Relaxed point defects in CdSc2Te4 (Fd-3m)

Each is one defect in a periodic cell, named by the atoms that it adds and removes. Nearby atoms may have rearranged, and its site needn't be the most stable one. Unless it was free, the lattice is the bulk crystal's, which may come from another functional.

One interstitial Cu atom (Cd8CuSc16Te32), relaxed in r2SCAN+rVV10 with the lattice free:
57
Lattice="-12.0906 0 0 0 12.1188 0.018 0 -0.018 -12.1188" pbc="T T T"
Te -3.141 0.026 -12.052
Sc -2.961 2.908 -12.078
Te -5.983 2.874 -12.044
Te -9.196 6.128 -12.028
Te -12.019 8.914 -12.034
Cd -10.57 1.444 -10.615
Cd -4.548 7.552 -10.604
Te -5.975 0.079 -9.25
Te -3.141 2.881 -9.197
Te -12.019 6.122 -9.242
Te -9.181 8.942 -9.214
Sc -6.058 3.003 -9.08
Sc -9.099 6.019 -9.103
Sc -0.008 9.048 -9.108
Sc -3.048 12.072 -9.106
Te -8.978 3.098 -9.019
Te -6.171 5.913 -9.029
Te -2.936 9.155 -9.001
Te -0.125 11.969 -9.003
Cd -1.498 4.502 -7.604
Cd -7.566 10.561 -7.595
Te -6.171 3.091 -6.179
Te -8.978 5.906 -6.188
Te -0.125 9.153 -6.187
Te -2.936 11.967 -6.189
Sc -9.099 2.984 -6.105
Sc -6.058 6.001 -6.127
Sc -3.048 9.05 -6.084
Sc -0.008 12.074 -6.082
Te -9.181 0.062 -5.994
Te -12.019 2.881 -5.966
Te -3.141 6.122 -6.011
Te -5.975 8.924 -5.958
Cd -4.548 1.451 -4.604
Cd -10.57 7.559 -4.593
Te -12.019 0.089 -3.174
Te -9.196 2.875 -3.18
Te -5.983 6.13 -3.163
Te -3.141 8.977 -3.156
Sc -2.961 6.096 -3.13
Sc -9.099 12.069 -3.053
Sc -0.009 3.01 -3.045
Te -2.973 3.1 -2.955
Te -0.084 5.93 -2.963
Sc -6.058 9.094 -3.035
Te -8.978 9.155 -2.94
Te -6.171 11.995 -2.947
Cd -7.679 4.511 -1.545
Cu -4.717 4.511 -1.545
Cd -1.498 10.57 -1.536
Te -0.084 3.092 -0.126
Te -2.973 5.922 -0.134
Te -6.171 9.145 -0.124
Te -8.978 11.986 -0.131
Sc -0.009 6.011 -0.044
Sc -9.099 9.071 -0.018
Sc -6.058 12.047 -0.036
